Relaxed surfaces of ZnAl2 (P-3m1)

Miller indices refer to the conventional cell with roughly a = 2.8 Å, c = 13.9 Å. A slab's termination, or an adsorbate's site, needn't be the most stable one. Unless it was free, the lattice is the bulk crystal's, which may come from another functional.

A (0001) slab (4 Al and 2 Zn atoms), relaxed in r2SCAN:
6
Lattice="2.8128 0 0 -1.4064 2.4359 0 0 0 25.3339" pbc="T T F"
Zn 0 1.624 6.945
Al 0 0 9.189
Al 1.406 0.812 11.519
Al 0 1.624 13.815
Al 0 0 16.145
Zn 1.406 0.812 18.389

A (0001) slab (4 Al and 2 Zn atoms), relaxed in r2SCAN:
6
Lattice="2.8128 0 0 -1.4064 2.4359 0 0 0 25.164" pbc="T T F"
Al 0 1.624 6.98
Al 0 0 9.302
Zn 1.406 0.812 11.516
Zn 0 1.624 13.648
Al 0 0 15.862
Al 1.406 0.812 18.184

A (10-12) slab (20 Al and 10 Zn atoms), relaxed in r2SCAN:
30
Lattice="2.8128 0 0 0 14.3966 0 0 0 23.163" pbc="T T F"
Al 1.406 5.543 6.871
Al 0 8.03 6.893
Al 0 3.091 6.955
Al 1.406 10.514 6.98
Zn 1.406 0.692 7.082
Zn 0 12.844 7.058
Al 0 4.72 9.237
Al 1.406 7.156 9.218
Al 0 9.639 9.245
Al 1.406 2.288 9.327
Zn 1.406 12.035 9.338
Zn 0 14.32 9.43
Al 1.406 8.785 11.517
Zn 0 11.18 11.512
Al 0 1.49 11.646
Al 1.406 3.922 11.598
Al 0 6.353 11.565
Zn 1.406 13.491 11.651
Zn 1.406 10.351 13.733
Al 0 7.987 13.836
Zn 0 12.637 13.825
Al 1.406 0.636 13.918
Al 0 3.119 13.945
Al 1.406 5.554 13.926
Zn 0 9.583 16.081
Zn 1.406 11.827 16.105
Al 1.406 7.184 16.208
Al 0 14.158 16.183
Al 1.406 2.245 16.27
Al 0 4.732 16.292

A (10-11) slab (20 Al and 10 Zn atoms), relaxed in r2SCAN with the first 12 atoms held:
30
Lattice="2.8128 0 0 1.4064 13.7645 0 0 0 25.5363" pbc="T T F"
Zn 1.406 0.054 10.551
Zn 1.406 11.555 10.969
Al 2.813 9.216 11.374
Al 1.406 6.804 11.765
Al 2.813 4.374 12.153
Al 1.406 1.961 12.544
Zn 1.406 13.387 12.949
Zn 2.813 11.124 13.367
Al 1.406 8.785 13.771
Al 2.813 6.373 14.162
Al 1.406 3.943 14.551
Al 2.813 1.53 14.942
Al 1.407 7.544 6.936
Al 2.816 5.173 7.337
Al 1.41 2.763 7.722
Zn 2.814 0.43 8.158
Zn 2.814 11.963 8.547
Al 1.408 9.668 8.849
Al 2.814 7.224 9.355
Al 1.409 4.776 9.745
Al 2.815 2.369 10.161
Zn 2.812 12.958 15.307
Zn 1.404 10.706 15.678
Al 2.81 8.364 16.141
Al 1.403 5.923 16.715
Al 2.811 3.485 17.013
Al 1.405 1.051 17.355
Zn 1.403 12.549 17.764
Zn 2.809 10.338 18.069
Al 1.404 8.022 18.566

A (10-13) slab (20 Al and 10 Zn atoms), relaxed in r2SCAN:
30
Lattice="2.8128 0 0 1.4064 15.3926 0 0 0 24.3519" pbc="T T F"
Zn 1.413 0.747 7.06
Al 2.817 3.041 7.316
Al 1.409 5.422 7.664
Al 2.815 7.814 8.079
Al 1.409 10.195 8.454
Zn 2.817 12.461 8.782
Zn 1.414 14.724 8.891
Al 1.409 1.783 9.494
Al 2.817 4.229 9.842
Al 1.407 6.63 10.27
Al 2.814 9.041 10.638
Zn 1.408 11.359 10.971
Zn 2.815 13.623 11.23
Al 2.816 0.563 11.553
Al 1.407 3.02 11.969
Al 2.812 5.433 12.383
Al 1.403 7.89 12.799
Zn 2.811 10.223 13.122
Zn 1.405 12.487 13.381
Al 2.811 14.805 13.714
Al 2.812 1.824 14.082
Al 1.403 4.224 14.51
Al 2.811 6.671 14.858
Zn 1.399 9.122 15.46
Zn 2.808 11.385 15.57
Al 1.404 13.652 15.897
Al 1.405 0.639 16.273
Al 2.81 3.032 16.688
Al 1.402 5.413 17.036
Zn 2.806 7.706 17.291
